Relaxed structures: Pnma SnSe(100) on R-3c Al2O3(01-12)

5 cells of SnSe(100) on 4 of Al2O3(01-12), with [001] along [2-1-10]; the film is strained by +3.1% and −0.5% in the plane and −0.7% along its normal. The learned potential PET-MAD placed the film on the substrate, for up to three pairs of terminations. DFT then relaxed up to 6 Å on each side of the interface, with the rest of the substrate held and the rest of the film rigid, and the same atoms of each slab alone.

The interface (80 Al, 120 O, 40 Se and 40 Sn atoms), relaxed in r2SCAN+rVV10:
280
Lattice="4.7491 0 0 0 20.4581 0 0 0 51.84" pbc="T T F"
O 3.141 1.017 6.517
O 3.983 3.575 6.518
O 3.141 6.132 6.517
O 3.983 8.689 6.518
O 3.141 11.246 6.517
O 3.983 13.803 6.518
O 3.141 16.361 6.517
O 3.983 18.918 6.518
Al 4.614 0.123 6.925
Al 2.51 2.68 6.926
Al 4.614 5.237 6.925
Al 2.51 7.795 6.926
Al 4.614 10.352 6.925
Al 2.51 12.909 6.926
Al 4.614 15.466 6.925
Al 2.51 18.024 6.926
O 0.93 1.597 7.431
O 1.445 4.154 7.431
O 0.93 6.712 7.431
O 1.445 9.268 7.431
O 0.93 11.826 7.431
O 1.445 14.383 7.431
O 0.93 16.941 7.431
O 1.445 19.497 7.431
Al 2.357 0.474 8.206
Al 0.019 3.032 8.207
Al 2.357 5.589 8.206
Al 0.019 8.146 8.207
Al 2.357 10.703 8.206
Al 0.019 13.261 8.207
Al 2.357 15.818 8.206
Al 0.019 18.375 8.207
O 3.11 2.291 8.656
O 4.014 4.849 8.657
O 3.11 7.406 8.656
O 4.014 9.964 8.657
O 3.11 12.521 8.656
O 4.014 15.078 8.657
O 3.11 17.635 8.656
O 4.014 20.193 8.657
O 1.638 0.562 9.932
O 0.736 3.118 9.933
O 1.638 5.676 9.932
O 0.736 8.232 9.933
O 1.638 10.791 9.932
O 0.736 13.347 9.933
O 1.638 15.905 9.932
O 0.736 18.461 9.933
Al 2.376 2.348 10.318
Al 4.748 4.905 10.319
Al 2.376 7.463 10.318
Al 4.748 10.02 10.319
Al 2.376 12.577 10.318
Al 4.748 15.134 10.319
Al 2.376 17.692 10.318
Al 4.748 20.249 10.319
O 3.829 1.233 11.026
O 3.295 3.791 11.026
O 3.829 6.348 11.026
O 3.295 8.905 11.026
O 3.829 11.462 11.026
O 3.295 14.02 11.026
O 3.829 16.577 11.026
O 3.295 19.134 11.026
Al 2.375 0.119 11.734
Al 0 2.676 11.734
Al 2.375 5.233 11.734
Al 0 7.79 11.734
Al 2.375 10.348 11.734
Al 0 12.905 11.734
Al 2.375 15.462 11.734
Al 0 18.019 11.734
O 1.647 1.909 12.09
O 0.727 4.466 12.09
O 1.647 7.023 12.09
O 0.727 9.58 12.09
O 1.647 12.138 12.09
O 0.727 14.695 12.09
O 1.647 17.252 12.09
O 0.727 19.809 12.09
O 3.102 0.206 13.435
O 4.022 2.763 13.435
O 3.102 5.32 13.435
O 4.022 7.878 13.435
O 3.102 10.435 13.435
O 4.022 12.992 13.435
O 3.102 15.549 13.435
O 4.022 18.107 13.435
Al 2.375 1.996 13.79
Al 0 4.553 13.79
Al 2.375 7.11 13.79
Al 0 9.668 13.79
Al 2.375 12.225 13.79
Al 0 14.782 13.79
Al 2.375 17.339 13.79
Al 0 19.897 13.79
O 0.92 0.881 14.498
O 1.454 3.438 14.498
O 0.92 5.995 14.498
O 1.454 8.553 14.498
O 0.92 11.11 14.498
O 1.454 13.667 14.498
O 0.92 16.225 14.498
O 1.454 18.782 14.498
Al 0 2.323 15.206
Al 2.375 4.881 15.206
Al 0 7.438 15.206
Al 2.375 9.995 15.206
Al 0 12.552 15.206
Al 2.375 15.11 15.206
Al 0 17.667 15.206
Al 2.375 20.224 15.206
O 3.102 1.556 15.561
O 4.022 4.114 15.561
O 3.102 6.671 15.561
O 4.022 9.228 15.561
O 3.102 11.785 15.561
O 4.022 14.343 15.561
O 3.102 16.9 15.561
O 4.022 19.457 15.561
O 0.727 2.411 16.907
O 1.647 4.968 16.907
O 0.727 7.525 16.907
O 1.647 10.082 16.907
O 0.727 12.64 16.907
O 1.647 15.197 16.907
O 0.727 17.754 16.907
O 1.647 20.311 16.907
Al 2.375 1.643 17.262
Al 0 4.201 17.262
Al 2.375 6.758 17.262
Al 0 9.315 17.262
Al 2.375 11.873 17.262
Al 0 14.43 17.262
Al 2.375 16.987 17.262
Al 0 19.544 17.262
O 3.829 0.527 17.959
O 3.294 3.084 17.959
O 3.83 5.641 17.958
O 3.294 8.198 17.955
O 3.829 10.757 17.954
O 3.296 13.315 17.956
O 3.828 15.871 17.956
O 3.296 18.429 17.958
Al 0 1.97 18.671
Al 2.373 4.529 18.67
Al 0.002 7.083 18.674
Al 2.372 9.64 18.663
Al 0 12.194 18.671
Al 2.374 14.75 18.669
Al 0 17.308 18.667
Al 2.375 19.868 18.669
O 1.642 1.197 19.062
O 0.731 3.757 19.063
O 1.645 6.316 19.06
O 0.73 8.873 19.05
O 1.645 11.434 19.052
O 0.733 13.988 19.056
O 1.642 16.543 19.057
O 0.735 19.099 19.063
O 4.02 2.015 20.338
O 3.099 4.584 20.335
O 4.032 7.144 20.348
O 3.095 9.696 20.324
O 4.028 12.258 20.345
O 3.103 14.803 20.342
O 4.018 17.358 20.334
O 3.107 19.921 20.342
Al 2.369 1.285 20.778
Al 0.001 3.86 20.78
Al 2.38 6.412 20.78
Al 4.744 8.953 20.762
Al 2.371 11.519 20.769
Al 0.009 14.042 20.775
Al 2.363 16.614 20.774
Al 0.012 19.176 20.783
O 1.443 7.835 21.547
O 0.918 10.385 21.522
O 1.442 12.946 21.546
O 0.926 15.495 21.538
O 1.44 18.052 21.549
O 0.942 0.155 21.562
O 1.442 2.712 21.555
O 0.935 5.276 21.562
Al 4.647 1.655 22.073
Al 2.473 4.21 22.078
Al 4.665 6.775 22.146
Al 2.453 9.326 22.062
Al 4.651 11.838 22.133
Al 2.475 14.415 22.078
Al 4.635 16.958 22.064
Al 2.489 19.527 22.066
O 3.966 3.317 22.447
O 3.978 8.463 22.449
O 3.113 10.997 22.439
O 3.169 0.741 22.478
O 3.151 5.887 22.452
O 3.984 13.532 22.477
O 3.137 16.085 22.469
O 3.968 18.628 22.464
Sn 3.127 9.073 24.942
Sn 3.063 13.325 25.003
Sn 3.047 4.849 25.133
Se 0.145 11.229 25.075
Se 0.137 6.939 25.153
Sn 2.983 17.399 25.192
Sn 2.972 0.897 25.292
Se 0.145 15.374 25.331
Se 0.182 2.87 25.474
Se 0.168 19.383 25.51
Se 2.581 9.118 27.645
Se 2.568 13.205 27.731
Se 2.561 5.039 27.816
Sn 0.743 11.182 27.878
Se 2.536 17.288 27.904
Se 2.542 0.929 28.014
Sn 0.737 7.075 27.951
Sn 0.695 15.258 28.054
Sn 0.711 2.962 28.185
Sn 0.688 19.339 28.204
Sn 4.24 0.936 30.772
Sn 4.24 5.028 30.772
Sn 4.24 9.12 30.772
Sn 4.24 13.211 30.772
Sn 4.24 17.303 30.772
Se 2.417 2.973 31.122
Se 2.417 7.064 31.122
Se 2.417 11.156 31.122
Se 2.417 15.247 31.122
Se 2.417 19.339 31.122
Se 0.043 0.927 33.489
Se 0.043 5.019 33.489
Se 0.043 9.11 33.489
Se 0.043 13.202 33.489
Se 0.043 17.294 33.489
Sn 1.864 2.981 33.84
Sn 1.864 7.072 33.84
Sn 1.864 11.164 33.84
Sn 1.864 15.256 33.84
Sn 1.864 19.347 33.84
Sn 3.092 0.936 36.475
Sn 3.092 5.027 36.475
Sn 3.092 9.119 36.475
Sn 3.092 13.21 36.475
Sn 3.092 17.302 36.475
Se 0.167 2.993 36.825
Se 0.167 7.084 36.825
Se 0.167 11.176 36.825
Se 0.167 15.268 36.825
Se 0.167 19.359 36.825
Se 2.542 0.947 39.191
Se 2.542 5.039 39.191
Se 2.542 9.13 39.191
Se 2.542 13.222 39.191
Se 2.542 17.314 39.191
Sn 0.718 2.981 39.541
Sn 0.718 7.072 39.541
Sn 0.718 11.164 39.541
Sn 0.718 15.255 39.541
Sn 0.718 19.347 39.541
Sn 4.276 0.94 42.249
Sn 4.276 5.031 42.249
Sn 4.276 9.123 42.249
Sn 4.276 13.214 42.249
Sn 4.276 17.306 42.249
Se 2.442 2.987 42.559
Se 2.442 7.079 42.559
Se 2.442 11.17 42.559
Se 2.442 15.262 42.559
Se 2.442 19.354 42.559
Se 0.075 0.942 44.937
Se 0.075 5.034 44.937
Se 0.075 9.125 44.937
Se 0.075 13.217 44.937
Se 0.075 17.308 44.937
Sn 1.921 2.989 45.244
Sn 1.921 7.08 45.244
Sn 1.921 11.172 45.244
Sn 1.921 15.263 45.244
Sn 1.921 19.355 45.244

The strained slab of Pnma SnSe(100) alone (40 Se and 40 Sn atoms), relaxed in r2SCAN+rVV10:
80
Lattice="4.7491 0 0 0 20.4581 0 0 0 33.6" pbc="T T F"
Sn 3.016 0.925 6.746
Sn 3.016 5.016 6.745
Sn 3.016 9.108 6.745
Sn 3.016 13.199 6.746
Sn 3.017 17.291 6.746
Se 0.111 2.97 7.037
Se 0.11 7.062 7.036
Se 0.111 11.153 7.037
Se 0.11 15.244 7.037
Se 0.11 19.337 7.037
Se 2.489 0.926 9.414
Se 2.489 5.017 9.414
Se 2.489 9.108 9.414
Se 2.489 13.2 9.414
Se 2.489 17.292 9.414
Sn 0.647 2.972 9.728
Sn 0.647 7.063 9.727
Sn 0.647 11.154 9.728
Sn 0.647 15.246 9.729
Sn 0.647 19.338 9.728
Sn 4.209 0.932 12.414
Sn 4.209 5.024 12.414
Sn 4.209 9.116 12.414
Sn 4.209 13.207 12.414
Sn 4.209 17.299 12.414
Se 2.387 2.969 12.764
Se 2.387 7.06 12.764
Se 2.387 11.152 12.764
Se 2.387 15.243 12.764
Se 2.387 19.335 12.764
Se 0.012 0.923 15.13
Se 0.012 5.015 15.13
Se 0.012 9.106 15.13
Se 0.012 13.198 15.13
Se 0.012 17.289 15.13
Sn 1.833 2.977 15.481
Sn 1.833 7.068 15.481
Sn 1.833 11.16 15.481
Sn 1.833 15.252 15.481
Sn 1.833 19.343 15.481
Sn 3.062 0.931 18.116
Sn 3.062 5.023 18.116
Sn 3.062 9.115 18.116
Sn 3.062 13.206 18.116
Sn 3.062 17.298 18.116
Se 0.136 2.989 18.467
Se 0.136 7.08 18.467
Se 0.136 11.172 18.467
Se 0.136 15.264 18.467
Se 0.136 19.355 18.467
Se 2.511 0.943 20.832
Se 2.511 5.035 20.832
Se 2.511 9.126 20.832
Se 2.511 13.218 20.832
Se 2.511 17.31 20.832
Sn 0.688 2.976 21.182
Sn 0.688 7.068 21.182
Sn 0.688 11.16 21.182
Sn 0.688 15.251 21.182
Sn 0.688 19.343 21.182
Sn 4.245 0.935 23.891
Sn 4.245 5.027 23.891
Sn 4.245 9.119 23.891
Sn 4.245 13.21 23.891
Sn 4.245 17.302 23.891
Se 2.411 2.983 24.2
Se 2.411 7.075 24.2
Se 2.411 11.166 24.2
Se 2.411 15.258 24.2
Se 2.411 19.35 24.2
Se 0.044 0.938 26.578
Se 0.044 5.03 26.578
Se 0.044 9.121 26.578
Se 0.044 13.213 26.578
Se 0.044 17.304 26.578
Sn 1.891 2.985 26.886
Sn 1.891 7.076 26.886
Sn 1.891 11.168 26.886
Sn 1.891 15.259 26.886
Sn 1.891 19.351 26.886
